Relaxed structures: Fm-3m ThO2(110) on Fd-3m Ge(110)

1 cell of ThO2(110) on 1 of Ge(110), with [1-10] along [1-10]; the film is strained by +1.2% and +1.2% in the plane and −1.1% along its normal. The learned potential PET-MAD placed the film on the substrate, for up to three pairs of terminations. DFT then relaxed up to 6 Å on each side of the interface, with the rest of the substrate held and the rest of the film rigid, and the same atoms of each slab alone.

The interface (22 Ge, 2 H, 20 O and 10 Th atoms), relaxed in r2SCAN+rVV10:
54
Lattice="4.0008 0 0 0 5.658 0 0 0 56" pbc="T T F"
H 0.011 1.942 7.591
H 2.002 5.136 7.587
Ge 0.004 2.852 8.833
Ge 2.004 4.229 8.833
Ge 2.004 0.001 10.805
Ge 0.004 1.418 10.804
Ge 0.002 2.829 12.807
Ge 2.003 4.246 12.806
Ge 2 0 14.807
Ge 0 1.415 14.807
Ge 0 2.829 16.808
Ge 2 4.244 16.808
Ge 2 0 18.808
Ge 0 1.415 18.808
Ge 0 2.829 20.808
Ge 2 4.244 20.808
Ge 2 0 22.809
Ge 0 1.415 22.809
Ge 3.999 2.844 24.779
Ge 1.999 4.255 24.845
Ge 3.998 1.43 26.751
Ge 1.998 0.024 26.878
Ge 3.998 2.652 28.841
Ge 1.997 4.018 28.751
O 1.997 4.627 30.585
Th 3.996 0.428 30.951
O 1.996 1.537 31.188
Th 1.996 3.165 32.77
O 3.996 4.635 32.757
O 3.996 1.833 32.876
Th 3.996 0.374 34.775
O 1.995 1.784 34.766
O 1.996 4.618 34.751
O 3.995 1.794 36.712
Th 1.995 3.203 36.714
O 3.997 4.611 36.716
Th 3.996 0.374 38.669
O 1.997 1.782 38.671
O 1.994 4.623 38.667
O 3.995 1.794 40.621
Th 1.995 3.203 40.623
O 3.997 4.611 40.625
Th 3.996 0.374 42.577
O 1.997 1.782 42.579
O 1.994 4.623 42.575
O 3.995 1.794 44.522
Th 1.998 3.202 44.498
O 3.995 4.606 44.523
O 1.998 1.795 46.477
O 1.997 4.6 46.476
Th 3.998 0.369 46.612
Th 2.001 3.196 48.245
O 3.996 1.876 48.356
O 3.995 4.515 48.353

The strained slab of Fm-3m ThO2(110) alone (20 O and 10 Th atoms), relaxed in r2SCAN+rVV10:
30
Lattice="4.0008 0 0 0 5.658 0 0 0 30.72" pbc="T T F"
O 1.991 1.698 6.637
O 1.991 4.718 6.637
Th 3.993 0.379 6.74
Th 1.992 3.209 8.422
O 3.992 1.785 8.52
O 3.992 4.632 8.52
Th 3.992 0.381 10.511
O 1.991 1.788 10.476
O 1.992 4.631 10.477
O 3.991 1.802 12.427
Th 1.992 3.211 12.429
O 3.993 4.619 12.431
Th 3.992 0.382 14.383
O 1.993 1.79 14.385
O 1.99 4.631 14.381
O 3.991 1.802 16.336
Th 1.992 3.211 16.337
O 3.993 4.619 16.34
Th 3.992 0.382 18.292
O 1.993 1.79 18.294
O 1.99 4.631 18.29
O 3.991 1.802 20.236
Th 1.994 3.21 20.212
O 3.991 4.614 20.238
O 1.995 1.803 22.191
O 1.993 4.608 22.19
Th 3.994 0.378 22.326
Th 1.998 3.204 23.96
O 3.992 1.884 24.071
O 3.992 4.523 24.068
